Relaxed structures: P42/mnm ZnF2(100) on P63/mmc GaS(0001)

4 cells of ZnF2(100) on 5 of GaS(0001), with [001] along [1-100]; the film is strained by −1.1% and −4.5% in the plane and +4.1% along its normal. The learned potential PET-MAD placed the film on the substrate, for up to three pairs of terminations. DFT then relaxed up to 6 Å on each side of the interface, with the rest of the substrate held and the rest of the film rigid, and the same atoms of each slab alone.

The interface (64 F, 30 Ga, 30 S and 32 Zn atoms), relaxed in r2SCAN+rVV10:
156
Lattice="0 6.198 0 -8.946 -3.099 0 0 0 56" pbc="T T F"
S -5.367 -1.03 7.198
S -7.157 2.069 7.198
S -3.578 2.069 7.198
S 0 2.069 7.198
S -1.789 5.168 7.198
Ga -7.157 -2.063 8.278
Ga -5.368 1.036 8.278
Ga -1.789 1.036 8.278
Ga -3.579 4.135 8.278
Ga 0 4.135 8.278
Ga -7.155 -2.067 10.724
Ga -8.944 1.032 10.724
Ga -5.366 1.032 10.724
Ga -1.787 1.032 10.724
Ga -3.576 4.131 10.724
S -5.368 -1.033 11.8
S -7.157 2.066 11.8
S -3.578 2.066 11.8
S 0 2.066 11.8
S -1.789 5.165 11.8
S -7.157 -2.066 14.951
S -5.368 1.033 14.951
S -1.789 1.033 14.951
S -3.578 4.132 14.951
S 0 4.132 14.951
Ga -5.368 -1.033 16.025
Ga -7.157 2.066 16.025
Ga -3.578 2.066 16.025
Ga 0 2.066 16.025
Ga -1.789 5.165 16.025
Ga -5.368 -1.033 18.462
Ga -7.157 2.066 18.462
Ga -3.578 2.066 18.462
Ga 0 2.066 18.462
Ga -1.789 5.165 18.462
S -7.157 -2.066 19.535
S -5.368 1.033 19.535
S -1.789 1.033 19.535
S -3.578 4.132 19.535
S 0 4.132 19.535
S -5.368 -1.033 22.686
S -7.157 2.066 22.686
S -3.578 2.066 22.686
S 0 2.066 22.686
S -1.789 5.165 22.686
Ga -7.158 -2.065 23.765
Ga -8.945 1.028 23.753
Ga -5.367 1.036 23.764
Ga -1.79 1.04 23.769
Ga -3.579 4.126 23.752
Ga -7.158 -2.071 26.209
Ga -8.942 1.023 26.185
Ga -5.368 1.039 26.207
Ga -1.792 1.042 26.218
Ga -3.576 4.114 26.184
S -1.789 5.159 27.23
S -8.938 -1.03 27.299
S -5.349 -1.035 27.252
S -7.172 2.062 27.27
S -3.588 2.068 27.305
F -6.083 0.528 29.824
F -1.609 0.525 29.825
F -6.08 3.598 29.821
F -1.605 3.603 29.822
Zn -5.377 -1.036 30.704
Zn -5.352 2.063 30.735
Zn -0.874 2.064 30.723
Zn -0.907 5.163 30.718
F -8.706 -2.592 31.506
F -8.707 0.521 31.507
F -4.235 0.506 31.507
F -4.234 3.62 31.507
F -6.53 -1.036 32.33
F -6.519 2.063 32.348
F -2.051 2.063 32.337
F -2.051 5.162 32.342
Zn -7.559 -2.586 33.146
Zn -7.559 0.514 33.146
Zn -3.086 0.514 33.146
Zn -3.086 3.612 33.146
F -8.539 -1.036 34.016
F -4.065 -1.036 34.019
F -8.538 2.063 34.019
F -4.067 2.063 34.016
F -6.303 0.512 34.706
F -1.83 0.513 34.706
F -6.303 3.612 34.706
F -1.83 3.611 34.706
Zn -5.331 -1.037 35.575
Zn -5.331 2.062 35.575
Zn -0.859 2.062 35.575
Zn -0.859 5.161 35.575
F -8.902 -2.582 36.518
F -8.902 0.517 36.518
F -4.429 0.517 36.518
F -4.429 3.616 36.518
F -6.665 -1.031 37.069
F -6.665 2.068 37.069
F -2.192 2.068 37.069
F -2.192 5.167 37.069
Zn -7.567 -2.586 38.012
Zn -7.567 0.513 38.012
Zn -3.094 0.513 38.012
Zn -3.094 3.612 38.012
F -8.467 -1.043 38.957
F -3.994 -1.043 38.957
F -8.467 2.056 38.957
F -3.994 2.056 38.957
F -6.231 0.506 39.505
F -1.758 0.506 39.505
F -6.231 3.605 39.505
F -1.758 3.605 39.505
Zn -5.331 -1.037 40.45
Zn -5.331 2.062 40.45
Zn -0.859 2.062 40.45
Zn -0.859 5.161 40.45
F -8.902 -2.582 41.394
F -8.902 0.517 41.394
F -4.429 0.517 41.394
F -4.429 3.616 41.394
F -6.665 -1.031 41.945
F -6.665 2.068 41.945
F -2.192 2.068 41.945
F -2.192 5.167 41.945
Zn -7.567 -2.586 42.888
Zn -7.567 0.513 42.888
Zn -3.094 0.513 42.888
Zn -3.094 3.612 42.888
F -8.525 -1.038 43.776
F -4.052 -1.038 43.776
F -8.525 2.061 43.776
F -4.052 2.061 43.776
F -6.29 0.511 44.44
F -1.817 0.511 44.44
F -6.29 3.61 44.44
F -1.817 3.61 44.44
Zn -5.325 -1.038 45.323
Zn -5.325 2.062 45.323
Zn -0.852 2.061 45.323
Zn -0.852 5.16 45.323
F -8.787 -2.587 46.165
F -8.787 0.512 46.165
F -4.314 0.512 46.165
F -4.314 3.611 46.165
F -6.506 -1.038 46.937
F -6.506 2.061 46.937
F -2.033 2.061 46.937
F -2.033 5.16 46.937
Zn -7.602 -2.589 47.773
Zn -7.602 0.51 47.773
Zn -3.129 0.51 47.773
Zn -3.129 3.609 47.773
F -8.24 -1.038 48.731
F -3.767 -1.038 48.731
F -8.24 2.06 48.731
F -3.767 2.06 48.731

The strained slab of P42/mnm ZnF2(100) alone (64 F and 32 Zn atoms), relaxed in r2SCAN+rVV10:
96
Lattice="0 6.198 0 -8.946 -3.099 0 0 0 32" pbc="T T F"
F -6.007 0.513 6.516
F -1.534 0.513 6.517
F -6.006 3.612 6.517
F -1.534 3.612 6.517
Zn -5.374 -1.036 7.473
Zn -5.374 2.062 7.473
Zn -0.901 2.062 7.473
Zn -0.901 5.161 7.473
F -8.731 -2.586 8.292
F -8.732 0.513 8.292
F -4.258 0.513 8.293
F -4.259 3.612 8.292
F -6.548 -1.036 9.078
F -6.547 2.063 9.078
F -2.075 2.063 9.078
F -2.075 5.162 9.078
Zn -7.568 -2.585 9.913
Zn -7.568 0.514 9.913
Zn -3.094 0.514 9.913
Zn -3.095 3.613 9.913
F -8.537 -1.036 10.793
F -4.064 -1.036 10.792
F -8.537 2.063 10.793
F -4.064 2.063 10.792
F -6.299 0.514 11.461
F -1.826 0.514 11.461
F -6.299 3.612 11.461
F -1.827 3.613 11.461
Zn -5.337 -1.036 12.343
Zn -5.337 2.063 12.343
Zn -0.864 2.063 12.343
Zn -0.864 5.162 12.343
F -8.907 -2.58 13.287
F -8.907 0.518 13.287
F -4.434 0.518 13.287
F -4.434 3.617 13.287
F -6.671 -1.03 13.837
F -6.671 2.069 13.837
F -2.198 2.069 13.837
F -2.198 5.168 13.837
Zn -7.573 -2.585 14.781
Zn -7.573 0.514 14.781
Zn -3.1 0.514 14.781
Zn -3.1 3.613 14.781
F -8.473 -1.042 15.726
F -4 -1.042 15.726
F -8.473 2.057 15.726
F -4 2.057 15.726
F -6.236 0.507 16.274
F -1.763 0.507 16.274
F -6.236 3.606 16.274
F -1.763 3.606 16.274
Zn -5.337 -1.036 17.219
Zn -5.337 2.063 17.219
Zn -0.864 2.063 17.219
Zn -0.864 5.162 17.219
F -8.907 -2.58 18.163
F -8.907 0.518 18.163
F -4.434 0.518 18.163
F -4.434 3.617 18.163
F -6.671 -1.03 18.713
F -6.671 2.069 18.713
F -2.198 2.069 18.713
F -2.198 5.168 18.713
Zn -7.573 -2.585 19.657
Zn -7.573 0.514 19.657
Zn -3.1 0.514 19.657
Zn -3.1 3.613 19.657
F -8.53 -1.037 20.545
F -4.057 -1.037 20.545
F -8.53 2.062 20.545
F -4.057 2.062 20.545
F -6.296 0.513 21.209
F -1.823 0.513 21.209
F -6.296 3.611 21.209
F -1.823 3.611 21.209
Zn -5.331 -1.036 22.091
Zn -5.331 2.063 22.091
Zn -0.858 2.063 22.091
Zn -0.858 5.162 22.091
F -8.793 -2.586 22.934
F -8.793 0.513 22.934
F -4.319 0.513 22.934
F -4.319 3.612 22.934
F -6.511 -1.037 23.705
F -6.511 2.062 23.705
F -2.038 2.062 23.705
F -2.038 5.161 23.705
Zn -7.608 -2.587 24.541
Zn -7.608 0.511 24.541
Zn -3.135 0.512 24.541
Zn -3.135 3.61 24.541
F -8.245 -1.037 25.5
F -3.772 -1.037 25.5
F -8.245 2.061 25.5
F -3.772 2.062 25.5
